Relaxed structures from a DFT study of these cases:
- F in place of one Ru atom 1.3 Å below the Al-terminated RuAl(100) surface
- F in place of one Ru atom 4.3 Å below the Al-terminated RuAl(100) surface

They can include metastable forms, forms that only their symmetry keeps from distorting, and reference structures, such as a clean host or a free molecule. Many lattices were held, and may come from another functional. Learned potentials proposed many of the starting structures, and made any amorphous part.

A slab (40 Al, 1 F and 31 Ru atoms), relaxed in rev-vdW-DF2 with the first 24 atoms held:
72
Lattice="8.4615 0 0 0 8.4615 0 0 0 25.5" pbc="T T F"
Al 0 0 5.5
Al 4.231 0 5.5
Al 2.115 2.115 5.5
Al 6.346 2.115 5.5
Al 0 4.231 5.5
Al 4.231 4.231 5.5
Al 2.115 6.346 5.5
Al 6.346 6.346 5.5
Ru 2.115 0 6.996
Ru 6.346 0 6.996
Ru 0 2.115 6.996
Ru 4.231 2.115 6.996
Ru 2.115 4.231 6.996
Ru 6.346 4.231 6.996
Ru 0 6.346 6.996
Ru 4.231 6.346 6.996
Al 0 0 8.492
Al 4.231 0 8.492
Al 2.115 2.115 8.492
Al 6.346 2.115 8.492
Al 0 4.231 8.492
Al 4.231 4.231 8.492
Al 2.115 6.346 8.492
Al 6.346 6.346 8.492
Ru 6.345 0 9.984
Ru 4.232 2.118 9.987
Ru 8.46 2.117 9.992
Ru 2.116 4.232 9.984
Ru 6.346 4.231 9.985
Ru 4.234 6.342 9.984
Ru 8.459 6.345 9.987
Ru 2.117 8.46 9.998
Al 2.117 2.133 11.461
Al 6.341 2.127 11.48
Al 4.244 4.232 11.482
Al 8.45 4.236 11.48
Al 2.12 6.337 11.463
Al 6.345 6.332 11.482
Al 4.24 8.457 11.463
Al 8.444 8.46 11.461
Ru 2.111 0.005 12.889
Ru 6.342 -0.001 12.939
Ru 2.116 4.235 12.939
Ru 0.008 2.108 12.991
Ru 4.216 2.101 12.986
Ru 6.349 4.227 12.99
Ru 0.015 6.36 12.986
Ru 4.224 6.353 12.984
Al 2.141 2.209 14.423
Al 2.119 6.279 14.427
Al 8.368 8.436 14.423
Al 4.298 8.458 14.427
Al 6.338 2.098 14.451
Al 0.018 4.239 14.451
Al 4.224 4.235 14.451
Al 6.342 6.353 14.45
F 1.703 0.413 15.19
Ru 6.347 0.007 16.04
Ru 4.225 2.12 16.04
Ru 2.108 4.23 16.04
Ru 6.353 4.224 16.031
Ru 4.217 6.361 16.015
Ru 8.457 6.352 16.04
Ru 8.447 2.131 16.066
Al 4.099 0.007 17.21
Al 2.109 6.479 17.21
Al 2.124 2.099 17.331
Al 6.327 2.108 17.312
Al 4.222 4.248 17.288
Al 0.008 4.25 17.312
Al 6.329 6.355 17.288
Al 0.017 8.453 17.33

A slab (40 Al, 1 F and 31 Ru atoms), relaxed in rev-vdW-DF2 with the first 24 atoms held:
72
Lattice="8.4615 0 0 0 8.4615 0 0 0 25.5" pbc="T T F"
Al 0 0 5.5
Al 4.231 0 5.5
Al 2.115 2.115 5.5
Al 6.346 2.115 5.5
Al 0 4.231 5.5
Al 4.231 4.231 5.5
Al 2.115 6.346 5.5
Al 6.346 6.346 5.5
Ru 2.115 0 6.996
Ru 6.346 0 6.996
Ru 0 2.115 6.996
Ru 4.231 2.115 6.996
Ru 2.115 4.231 6.996
Ru 6.346 4.231 6.996
Ru 0 6.346 6.996
Ru 4.231 6.346 6.996
Al 0 0 8.492
Al 4.231 0 8.492
Al 2.115 2.115 8.492
Al 6.346 2.115 8.492
Al 0 4.231 8.492
Al 4.231 4.231 8.492
Al 2.115 6.346 8.492
Al 6.346 6.346 8.492
Ru 6.346 0 9.983
Ru 4.233 2.118 9.991
Ru 8.459 2.118 9.991
Ru 2.115 4.232 9.984
Ru 6.346 4.231 9.986
Ru 4.235 6.342 9.986
Ru 8.458 6.342 9.986
Ru 2.116 8.46 9.997
Al 2.116 2.138 11.459
Al 6.346 2.127 11.485
Al 4.243 4.233 11.485
Al 8.45 4.233 11.485
Al 2.116 6.331 11.461
Al 6.346 6.334 11.484
Al 4.25 8.459 11.458
Al 8.443 8.459 11.458
Ru 2.116 0.004 12.859
Ru 6.346 0.001 12.943
Ru 2.116 4.231 12.945
Ru 0.017 2.099 12.996
Ru 4.215 2.099 12.996
Ru 6.346 4.23 12.99
Ru 0.013 6.361 12.988
Ru 4.218 6.361 12.988
Al 2.116 2.197 14.44
Al 2.116 6.277 14.426
Al 6.346 6.359 14.449
Al 4.303 8.457 14.432
Al 8.389 8.456 14.432
Al 6.346 2.103 14.451
Al 0.013 4.237 14.451
Al 4.218 4.237 14.451
F 2.114 0.355 15.107
Ru 6.347 0.013 16.038
Ru 2.116 4.233 16.042
Ru 6.347 4.238 16.024
Ru 0.005 6.362 16.022
Ru 4.226 6.362 16.022
Ru 4.246 2.136 16.056
Ru 8.448 2.136 16.056
Al 2.116 6.482 17.207
Al 0.082 0.009 17.253
Al 4.149 0.008 17.252
Al 2.116 2.081 17.303
Al 6.347 2.118 17.318
Al 0.007 4.258 17.304
Al 4.225 4.258 17.303
Al 6.346 6.366 17.286

A slab (40 Al, 1 F and 31 Ru atoms), relaxed in rev-vdW-DF2 with the first 24 atoms held:
72
Lattice="8.4615 0 0 0 8.4615 0 0 0 25.5" pbc="T T F"
Al 0 0 5.5
Al 4.231 0 5.5
Al 2.115 2.115 5.5
Al 6.346 2.115 5.5
Al 0 4.231 5.5
Al 4.231 4.231 5.5
Al 2.115 6.346 5.5
Al 6.346 6.346 5.5
Ru 2.115 0 6.996
Ru 6.346 0 6.996
Ru 0 2.115 6.996
Ru 4.231 2.115 6.996
Ru 2.115 4.231 6.996
Ru 6.346 4.231 6.996
Ru 0 6.346 6.996
Ru 4.231 6.346 6.996
Al 0 0 8.492
Al 4.231 0 8.492
Al 2.115 2.115 8.492
Al 6.346 2.115 8.492
Al 0 4.231 8.492
Al 4.231 4.231 8.492
Al 2.115 6.346 8.492
Al 6.346 6.346 8.492
Ru 2.117 0.001 9.981
Ru 6.348 0 9.985
Ru 4.232 2.117 9.987
Ru 8.459 2.116 9.987
Ru 2.116 4.232 9.985
Ru 6.345 4.23 9.985
Ru 4.231 6.344 9.988
Ru 8.459 6.343 9.985
Al 4.245 0.002 11.468
Al 2.117 2.13 11.468
Al 6.344 2.125 11.486
Al 4.24 4.229 11.486
Al 8.453 4.227 11.483
Al 2.112 6.339 11.466
Al 6.343 6.338 11.483
Al 8.454 8.458 11.466
Ru 2.121 0.005 12.943
Ru 6.349 0.002 12.957
Ru 0.015 2.095 12.982
Ru 4.217 2.102 12.992
Ru 2.117 4.234 12.957
Ru 6.346 4.231 12.989
Ru 0.009 6.355 12.97
Ru 4.21 6.362 12.982
Al 0.012 0.006 14.445
Al 2.112 2.124 14.448
Al 6.356 2.098 14.443
Al 0.019 4.195 14.43
Al 4.213 4.241 14.443
Al 2.121 6.358 14.445
Al 6.31 6.366 14.43
Al 4.239 8.459 14.448
Ru 8.448 6.332 15.912
Ru 4.227 2.112 16.022
Ru 6.342 4.227 15.997
Ru 2.113 4.252 16.015
Ru 6.367 8.46 16.015
Ru 0.027 2.068 16.06
Ru 4.184 6.373 16.06
Al 4.194 0.013 17.212
Al 2.128 2.079 17.212
Al 6.36 2.105 17.282
Al 0.005 4.242 17.255
Al 4.22 4.245 17.282
Al 2.046 6.443 17.262
Al 6.357 6.351 17.255
Al 0.097 8.392 17.262
F 1.31 7.655 18.577

A slab (40 Al, 1 F and 31 Ru atoms), relaxed in rev-vdW-DF2 with the first 24 atoms held:
72
Lattice="8.4615 0 0 0 8.4615 0 0 0 25.5" pbc="T T F"
Al 0 0 5.5
Al 4.231 0 5.5
Al 2.115 2.115 5.5
Al 6.346 2.115 5.5
Al 0 4.231 5.5
Al 4.231 4.231 5.5
Al 2.115 6.346 5.5
Al 6.346 6.346 5.5
Ru 2.115 0 6.996
Ru 6.346 0 6.996
Ru 0 2.115 6.996
Ru 4.231 2.115 6.996
Ru 2.115 4.231 6.996
Ru 6.346 4.231 6.996
Ru 0 6.346 6.996
Ru 4.231 6.346 6.996
Al 0 0 8.492
Al 4.231 0 8.492
Al 2.115 2.115 8.492
Al 6.346 2.115 8.492
Al 0 4.231 8.492
Al 4.231 4.231 8.492
Al 2.115 6.346 8.492
Al 6.346 6.346 8.492
Ru 0 6.346 9.932
Ru 4.229 2.113 9.981
Ru 8.459 2.115 9.964
Ru 2.103 4.243 10.01
Ru 6.351 4.235 10
Ru 4.231 6.343 9.965
Ru 6.359 8.449 10.01
Ru 2.11 8.455 10.007
Al 8.45 0.073 11.464
Al 2.114 2.125 11.473
Al 6.342 2.122 11.482
Al 4.237 4.227 11.482
Al 8.457 4.162 11.465
Al 2.189 6.334 11.464
Al 6.279 6.341 11.465
Al 4.241 8.46 11.473
F 0.429 6.771 12.332
Ru 6.331 0.012 12.995
Ru 2.169 0.053 12.996
Ru 0.003 2.101 13
Ru 4.226 2.11 12.999
Ru 2.128 4.215 12.995
Ru 6.36 4.244 12.984
Ru 4.218 6.348 12.999
Al 4.243 0.001 14.5
Al 0.003 0.051 14.512
Al 2.118 2.126 14.5
Al 6.351 2.128 14.486
Al 0.01 4.228 14.474
Al 4.245 4.234 14.486
Al 2.168 6.348 14.512
Al 6.345 6.355 14.474
Ru 2.118 0.001 16.049
Ru 6.36 0.005 16.045
Ru 2.121 4.243 16.044
Ru 6.366 4.249 16.032
Ru 0.017 6.362 15.993
Ru 0.008 2.131 16.064
Ru 4.24 2.124 16.055
Ru 4.248 6.353 16.064
Al 0.007 0.007 17.307
Al 4.241 0.007 17.304
Al 2.124 2.124 17.304
Al 6.357 2.13 17.299
Al 4.246 4.24 17.299
Al 0.01 4.255 17.298
Al 2.124 6.352 17.307
Al 6.372 6.355 17.298

A slab (40 Al, 1 F and 31 Ru atoms), relaxed in rev-vdW-DF2 with the first 24 atoms held:
72
Lattice="8.4615 0 0 0 8.4615 0 0 0 25.5" pbc="T T F"
Al 0 0 5.5
Al 4.231 0 5.5
Al 2.115 2.115 5.5
Al 6.346 2.115 5.5
Al 0 4.231 5.5
Al 4.231 4.231 5.5
Al 2.115 6.346 5.5
Al 6.346 6.346 5.5
Ru 2.115 0 6.996
Ru 6.346 0 6.996
Ru 0 2.115 6.996
Ru 4.231 2.115 6.996
Ru 2.115 4.231 6.996
Ru 6.346 4.231 6.996
Ru 0 6.346 6.996
Ru 4.231 6.346 6.996
Al 0 0 8.492
Al 4.231 0 8.492
Al 2.115 2.115 8.492
Al 6.346 2.115 8.492
Al 0 4.231 8.492
Al 4.231 4.231 8.492
Al 2.115 6.346 8.492
Al 6.346 6.346 8.492
Ru 4.225 2.115 9.98
Ru 8.458 2.116 9.966
Ru 2.107 4.239 10.013
Ru 6.349 4.236 9.996
Ru 4.247 6.346 9.972
Ru 8.458 6.346 9.979
Ru 2.107 8.453 10.013
Ru 6.349 8.457 9.995
Al 2.176 6.346 11.438
Al 4.248 -0.001 11.474
Al 8.449 0.054 11.457
Al 2.106 2.115 11.475
Al 6.337 2.115 11.479
Al 4.248 4.231 11.474
Al 8.449 4.178 11.458
Al 6.349 6.346 11.485
Ru 2.165 0.046 12.987
Ru 4.209 2.114 12.988
Ru 8.447 2.115 12.991
Ru 2.164 4.184 12.988
Ru 6.356 4.238 12.988
Ru 4.233 6.346 12.992
F 0.883 6.356 12.973
Ru 6.356 8.454 12.988
Al 8.448 0.041 14.506
Al 2.101 2.115 14.489
Al 6.336 2.115 14.484
Al 4.249 4.232 14.488
Al 8.449 4.19 14.506
Al 2.158 6.345 14.52
Al 6.362 6.345 14.483
Al 4.249 8.459 14.489
Ru 2.105 4.24 16.014
Ru 6.35 4.236 16.041
Ru 2.105 8.451 16.014
Ru 6.35 8.455 16.042
Ru 4.225 2.115 16.051
Ru 8.457 2.115 16.07
Ru 0 6.346 16.084
Ru 4.24 6.346 16.062
Al 0.002 0.007 17.317
Al 4.224 0.001 17.296
Al 2.115 2.115 17.294
Al 6.339 2.115 17.301
Al 0.002 4.223 17.317
Al 4.224 4.229 17.296
Al 2.131 6.345 17.312
Al 6.342 6.345 17.318
